Relaxed crystal structures

Na2VBr2Cl2 (Cmmm), relaxed in r2SCAN+U+rVV10:
{"group": "Cmmm", "cell": {"a": 7.769, "b": 11.59, "c": 3.83}, "sites": [["Na", "4e", 0.25, 0.25, 0], ["V", "2c", 0.5, 0, 0.5], ["Br", "4g", 0.2599, 0, 0], ["Cl", "4j", 0, 0.2824, 0.5]]}

Cs2MnVBr6 (Fm-3m), relaxed in r2SCAN+U+rVV10:
{"group": "Fm-3m", "cell": {"a": 10.689}, "sites": [["Cs", "8c", 0.25, 0.25, 0.25], ["V", "4a", 0, 0, 0], ["Mn", "4b", 0.5, 0.5, 0.5], ["Br", "24e", 0.2492, 0, 0]]}

Cs2NiVBr6 (Fm-3m), relaxed in r2SCAN+U+rVV10:
{"group": "Fm-3m", "cell": {"a": 10.524}, "sites": [["Cs", "8c", 0.25, 0.25, 0.25], ["V", "4a", 0, 0, 0], ["Ni", "4b", 0.5, 0.5, 0.5], ["Br", "24e", 0.2543, 0, 0]]}

Cs2CrVBr6 (I4/mmm), relaxed in r2SCAN+U+rVV10:
{"group": "I4/mmm", "cell": {"a": 7.442, "c": 11.002}, "sites": [["Cs", "4d", 0, 0.5, 0.25], ["V", "2a", 0, 0, 0], ["Cr", "2b", 0, 0, 0.5], ["Br", "4e", 0, 0, 0.2384], ["Br", "8h", 0.2555, 0.2555, 0]]}

Rb2MnVBr6 (P21/c), relaxed in r2SCAN+U+rVV10:
{"group": "P2_1/n", "cell": {"a": 7.416, "b": 7.444, "c": 10.647, "beta": 89.98}, "sites": [["Rb", "4e", 0.9908, 0.0358, 0.25], ["V", "2b", 0.5, 0, 0], ["Mn", "2c", 0, 0.5, 0], ["Br", "4e", 0.0445, 0.5036, 0.2515], ["Br", "4e", 0.7121, 0.2862, 0.0221], ["Br", "4e", 0.7139, 0.2878, 0.4777]]}

Cs2SnVBr6 (Fm-3m), relaxed in r2SCAN+U+rVV10:
{"group": "Fm-3m", "cell": {"a": 11.084}, "sites": [["Cs", "8c", 0.25, 0.25, 0.25], ["V", "4a", 0, 0, 0], ["Sn", "4b", 0.5, 0.5, 0.5], ["Br", "24e", 0.2385, 0, 0]]}

Cs2PbVBr6 (Fm-3m), relaxed in r2SCAN+U+rVV10:
{"group": "Fm-3m", "cell": {"a": 11.17}, "sites": [["Cs", "8c", 0.25, 0.25, 0.25], ["V", "4a", 0, 0, 0], ["Pb", "4b", 0.5, 0.5, 0.5], ["Br", "24e", 0.2362, 0, 0]]}

Tl2MnVBr6 (P21/c), relaxed in r2SCAN+U+rVV10:
{"group": "P2_1/n", "cell": {"a": 7.252, "b": 7.438, "c": 10.523, "beta": 90}, "sites": [["Tl", "4e", 0.9819, 0.063, 0.2501], ["V", "2b", 0.5, 0, 0], ["Mn", "2c", 0, 0.5, 0], ["Br", "4e", 0.0683, 0.5009, 0.2516], ["Br", "4e", 0.699, 0.2969, 0.032], ["Br", "4e", 0.7014, 0.2991, 0.4675]]}

Cs2CdVBr6 (Fm-3m), relaxed in r2SCAN+U+rVV10:
{"group": "Fm-3m", "cell": {"a": 10.813}, "sites": [["Cs", "8c", 0.25, 0.25, 0.25], ["V", "4a", 0, 0, 0], ["Cd", "4b", 0.5, 0.5, 0.5], ["Br", "24e", 0.2456, 0, 0]]}

Cs2MnVBr6 (Fm-3m), relaxed in HSE06:
{"group": "Fm-3m", "cell": {"a": 10.797}, "sites": [["Cs", "8c", 0.25, 0.25, 0.25], ["V", "4a", 0, 0, 0], ["Mn", "4b", 0.5, 0.5, 0.5], ["Br", "24e", 0.249, 0, 0]]}
